Relaxed structures: Rh(001) on SiO2(001) (α-cristobalite structure)

The metal film is strained to fit the substrate, and the learned potential PET-MAD placed it. DFT then relaxed the substrate's upper half and the film's two nearest planes, with the rest of the film rigid.

The substrate's slab alone (64 O and 32 Si atoms), relaxed in r2SCAN+rVV10:
96
Lattice="9.7939 0 0 0 9.7939 0 0 0 31.0128" pbc="T T F"
O 1.147 1.602 5.5
O 6.044 1.602 5.5
O 1.147 6.499 5.5
O 6.044 6.499 5.5
Si 1.541 2.886 6.191
Si 6.438 2.886 6.191
Si 1.541 7.783 6.191
Si 6.438 7.783 6.191
O 3.012 3.51 6.319
O 7.909 3.51 6.319
O 3.012 8.407 6.319
O 7.909 8.407 6.319
O 0.602 3.776 7.143
O 5.498 3.776 7.143
O 0.602 8.673 7.143
O 5.498 8.673 7.143
Si 3.949 3.969 7.555
Si 8.846 3.969 7.555
Si 3.949 8.866 7.555
Si 8.846 8.866 7.555
O 3.718 0.605 7.981
O 8.615 0.605 7.981
O 3.718 5.502 7.981
O 8.615 5.502 7.981
O 3.603 3.058 8.854
O 8.5 3.058 8.854
O 3.603 7.955 8.854
O 8.5 7.955 8.854
Si 3.369 1.516 9.265
Si 8.266 1.516 9.265
Si 3.369 6.412 9.265
Si 8.266 6.412 9.265
O 1.819 1.313 9.672
O 6.715 1.313 9.672
O 1.819 6.21 9.672
O 6.715 6.21 9.672
O 4.269 1.137 10.552
O 9.166 1.137 10.552
O 4.269 6.034 10.552
O 9.166 6.034 10.552
Si 0.919 0.921 10.955
Si 5.816 0.921 10.955
Si 0.919 5.818 10.955
Si 5.816 5.818 10.955
O 1.147 4.272 11.357
O 6.044 4.272 11.357
O 1.147 9.169 11.357
O 6.044 9.169 11.357
O 1.316 1.837 12.234
O 6.215 6.734 12.233
O 6.153 1.809 12.255
O 1.259 6.706 12.254
Si 6.418 3.354 12.618
Si 1.526 8.251 12.617
Si 1.528 3.382 12.663
Si 6.431 8.278 12.66
O 7.99 3.52 12.933
O 3.097 8.413 12.934
O 3.049 3.644 13.149
O 7.955 8.541 13.138
O 0.586 3.738 13.941
O 5.561 3.785 13.907
O 5.492 8.635 13.94
O 0.668 8.675 13.909
Si 8.802 3.929 14.257
Si 3.915 8.827 14.253
Si 4.036 3.963 14.402
Si 8.936 8.861 14.395
O 3.655 0.586 14.603
O 8.543 5.482 14.614
O 8.724 0.578 14.905
O 3.819 5.472 14.918
O 8.344 3.052 15.531
O 3.466 7.955 15.534
O 3.781 2.974 15.645
O 8.663 7.877 15.639
Si 3.337 1.452 15.939
Si 8.222 6.356 15.943
Si 8.39 1.556 16.147
Si 3.492 6.461 16.153
O 1.81 1.381 16.345
O 6.696 6.287 16.355
O 6.875 1.153 16.659
O 1.967 6.084 16.657
Si 5.745 0.183 17.134
O 4.317 0.824 17.107
Si 0.842 5.101 17.117
O 9.206 5.741 17.115
O 9.322 1.492 17.424
O 1.075 3.62 17.419
O 4.414 6.387 17.436
O 5.976 8.504 17.481
Si 1.093 1.912 17.765
Si 5.982 6.789 17.789
O 1.777 1.59 19.078
O 6.66 6.426 19.093

The substrate's slab alone (64 O and 32 Si atoms), relaxed in r2SCAN+rVV10:
96
Lattice="9.7939 0 0 0 9.7939 0 0 0 31.0128" pbc="T T F"
O 1.147 1.602 5.5
O 6.044 1.602 5.5
O 1.147 6.499 5.5
O 6.044 6.499 5.5
Si 1.541 2.886 6.191
Si 6.438 2.886 6.191
Si 1.541 7.783 6.191
Si 6.438 7.783 6.191
O 3.012 3.51 6.319
O 7.909 3.51 6.319
O 3.012 8.407 6.319
O 7.909 8.407 6.319
O 0.602 3.776 7.143
O 5.498 3.776 7.143
O 0.602 8.673 7.143
O 5.498 8.673 7.143
Si 3.949 3.969 7.555
Si 8.846 3.969 7.555
Si 3.949 8.866 7.555
Si 8.846 8.866 7.555
O 3.718 0.605 7.981
O 8.615 0.605 7.981
O 3.718 5.502 7.981
O 8.615 5.502 7.981
O 3.603 3.058 8.854
O 8.5 3.058 8.854
O 3.603 7.955 8.854
O 8.5 7.955 8.854
Si 3.369 1.516 9.265
Si 8.266 1.516 9.265
Si 3.369 6.412 9.265
Si 8.266 6.412 9.265
O 1.819 1.313 9.672
O 6.715 1.313 9.672
O 1.819 6.21 9.672
O 6.715 6.21 9.672
O 4.269 1.137 10.552
O 9.166 1.137 10.552
O 4.269 6.034 10.552
O 9.166 6.034 10.552
Si 0.919 0.921 10.955
Si 5.816 0.921 10.955
Si 0.919 5.818 10.955
Si 5.816 5.818 10.955
O 1.147 4.272 11.357
O 6.044 4.272 11.357
O 1.147 9.169 11.357
O 6.044 9.169 11.357
O 1.301 1.824 12.239
O 6.198 1.824 12.239
O 1.301 6.721 12.239
O 6.198 6.721 12.239
Si 1.528 3.37 12.64
Si 6.425 3.37 12.64
Si 1.528 8.267 12.64
Si 6.425 8.267 12.64
O 3.076 3.586 13.044
O 7.973 3.586 13.044
O 3.076 8.483 13.044
O 7.973 8.483 13.044
O 0.629 3.761 13.924
O 5.526 3.761 13.924
O 0.629 8.658 13.924
O 5.526 8.658 13.924
Si 3.975 3.964 14.33
Si 8.872 3.964 14.33
Si 3.975 8.861 14.33
Si 8.872 8.861 14.33
O 3.74 0.611 14.741
O 8.637 0.611 14.741
O 3.74 5.507 14.741
O 8.637 5.507 14.741
O 3.627 3.055 15.615
O 8.524 3.055 15.615
O 3.627 7.951 15.615
O 8.524 7.951 15.615
Si 3.396 1.52 16.041
Si 8.293 1.52 16.041
Si 3.396 6.417 16.041
Si 8.293 6.417 16.041
O 1.848 1.327 16.454
O 6.745 1.327 16.454
O 1.848 6.224 16.454
O 6.745 6.224 16.454
O 4.334 1.06 17.275
O 9.231 1.06 17.275
O 4.334 5.957 17.275
O 9.231 5.957 17.275
Si 0.907 0.433 17.401
Si 5.804 0.433 17.401
Si 0.907 5.33 17.401
Si 5.804 5.33 17.401
O 1.299 4.039 18.086
O 6.196 4.039 18.086
O 1.299 8.936 18.086
O 6.196 8.936 18.086

The strained film alone (52 Rh atoms), relaxed in r2SCAN+rVV10:
52
Lattice="9.7939 0 0 0 9.7939 0 0 0 31.0128" pbc="T T F"
Rh 2.851 0.004 20.437
Rh 6.617 0.758 20.437
Rh 0.591 1.511 20.437
Rh 4.357 2.264 20.437
Rh 8.124 3.018 20.437
Rh 2.097 3.771 20.437
Rh 5.864 4.525 20.437
Rh 9.631 5.278 20.437
Rh 3.604 6.031 20.437
Rh 7.371 6.785 20.437
Rh 1.344 7.538 20.437
Rh 5.111 8.291 20.437
Rh 8.878 9.045 20.437
Rh 4.732 0.382 22.228
Rh 8.498 1.135 22.228
Rh 2.471 1.888 22.228
Rh 6.238 2.642 22.228
Rh 0.211 3.395 22.228
Rh 3.978 4.148 22.228
Rh 7.745 4.902 22.228
Rh 1.718 5.655 22.228
Rh 5.485 6.409 22.228
Rh 9.252 7.162 22.228
Rh 3.225 7.915 22.228
Rh 6.992 8.669 22.228
Rh 0.965 9.422 22.228
Rh 2.848 0.005 24.097
Rh 6.615 0.759 24.097
Rh 0.588 1.512 24.097
Rh 4.355 2.266 24.097
Rh 8.122 3.019 24.097
Rh 2.095 3.772 24.097
Rh 5.862 4.526 24.097
Rh 9.629 5.279 24.097
Rh 3.602 6.032 24.097
Rh 7.368 6.786 24.097
Rh 1.341 7.539 24.097
Rh 5.108 8.293 24.097
Rh 8.875 9.046 24.097
Rh 4.732 0.382 25.991
Rh 8.498 1.136 25.991
Rh 2.471 1.889 25.991
Rh 6.238 2.642 25.991
Rh 0.211 3.396 25.991
Rh 3.978 4.149 25.991
Rh 7.745 4.902 25.991
Rh 1.718 5.656 25.991
Rh 5.485 6.409 25.991
Rh 9.252 7.162 25.991
Rh 3.225 7.916 25.991
Rh 6.992 8.669 25.991
Rh 0.965 9.423 25.991
